Relaxed crystal structures

Cs6Fe2O5 (Cm), relaxed in r2SCAN+rVV10:
{"group": "Cm", "cell": {"a": 7.421, "b": 12.131, "c": 7.262, "beta": 96.46}, "sites": [["Cs", "2a", 0, 0, 0], ["Cs", "2a", 0.2932, 0, 0.6317], ["Cs", "4b", 0.1423, 0.2543, 0.3204], ["Cs", "4b", 0.1428, 0.2898, 0.8186], ["Fe", "2a", 0.445, 0, 0.1475], ["Fe", "2a", 0.8288, 0, 0.5102], ["O", "2a", 0.6011, 0, 0.3694], ["O", "4b", 0.3525, 0.1299, 0.046], ["O", "4b", 0.4372, 0.3697, 0.5907]]}

Cs2MnCrO4 (I-4), relaxed in r2SCAN+rVV10:
{"group": "I-4", "cell": {"a": 6.03, "c": 8.035}, "sites": [["Mn", "2a", 0, 0, 0], ["Cr", "2c", 0, 0.5, 0.25], ["Cs", "2b", 0, 0, 0.5], ["Cs", "2d", 0, 0.5, 0.75], ["O", "8g", 0.0819, 0.2708, 0.1271]]}

Cs2CoCrO4 (I-4), relaxed in r2SCAN+rVV10:
{"group": "I-4", "cell": {"a": 5.984, "c": 7.816}, "sites": [["Co", "2a", 0, 0, 0], ["Cr", "2c", 0, 0.5, 0.25], ["Cs", "2b", 0, 0, 0.5], ["Cs", "2d", 0, 0.5, 0.75], ["O", "8g", 0.0812, 0.2685, 0.123]]}

Cs2MnVO4 (I-4), relaxed in r2SCAN+rVV10:
{"group": "I-4", "cell": {"a": 6.119, "c": 7.861}, "sites": [["Mn", "2a", 0, 0, 0], ["V", "2c", 0, 0.5, 0.25], ["Cs", "2b", 0, 0, 0.5], ["Cs", "2d", 0, 0.5, 0.75], ["O", "8g", 0.0859, 0.2652, 0.1322]]}

Cs2CuFeO4 (I-4), relaxed in r2SCAN+rVV10:
{"group": "I-4", "cell": {"a": 6.01, "c": 7.804}, "sites": [["Fe", "2a", 0, 0, 0], ["Cu", "2c", 0, 0.5, 0.25], ["Cs", "2b", 0, 0, 0.5], ["Cs", "2d", 0, 0.5, 0.75], ["O", "8g", 0.0658, 0.2336, 0.1297]]}

Cs2Mn2O3N (R3), relaxed in r2SCAN+rVV10:
{"group": "R3", "cell": {"a": 5.856, "c": 14.421}, "sites": [["Mn", "3a", 0, 0, 0], ["Mn", "3a", 0, 0, 0.2448], ["N", "3a", 0, 0, 0.1144], ["Cs", "3a", 0, 0, 0.4949], ["Cs", "3a", 0, 0, 0.7491], ["O", "9b", 0.2359, 0.3164, 0.9529]]}

Cs2ZnFeO4 (I-4), relaxed in r2SCAN+rVV10:
{"group": "I-4", "cell": {"a": 6.085, "c": 7.548}, "sites": [["Fe", "2a", 0, 0, 0], ["Zn", "2c", 0, 0.5, 0.25], ["Cs", "2b", 0, 0, 0.5], ["Cs", "2d", 0, 0.5, 0.75], ["O", "8g", 0.0868, 0.2448, 0.1111]]}

Cs2MnCrO4 (Cmc21), relaxed in r2SCAN+rVV10:
{"group": "Cmc2_1", "cell": {"a": 6.036, "b": 12.375, "c": 8.236}, "sites": [["Cs", "4a", 0, 0.4264, 0.8], ["Cs", "4a", 0, 0.0913, 0.6568], ["Mn", "4a", 0, 0.2942, 0.3742], ["Cr", "4a", 0, 0.1934, 0.0918], ["O", "8b", 0.2381, 0.15, -0.01], ["O", "4a", 0, 0.3359, 0.1357], ["O", "4a", 0, 0.14, 0.2952]]}

Cs2LiFeO4 (I-4), relaxed in r2SCAN+rVV10:
{"group": "I-4", "cell": {"a": 5.726, "c": 8.514}, "sites": [["Fe", "2a", 0, 0, 0], ["Li", "2c", 0, 0.5, 0.25], ["Cs", "2b", 0, 0, 0.5], ["Cs", "2d", 0, 0.5, 0.75], ["O", "8g", 0.0476, 0.2237, 0.1279]]}

Cs2MnCrO4 (I-4), relaxed in r2SCAN:
{"group": "I-4", "cell": {"a": 6.043, "c": 8.168}, "sites": [["Mn", "2a", 0, 0, 0], ["Cr", "2c", 0, 0.5, 0.25], ["Cs", "2b", 0, 0, 0.5], ["Cs", "2d", 0, 0.5, 0.75], ["O", "8g", 0.0778, 0.2702, 0.1282]]}
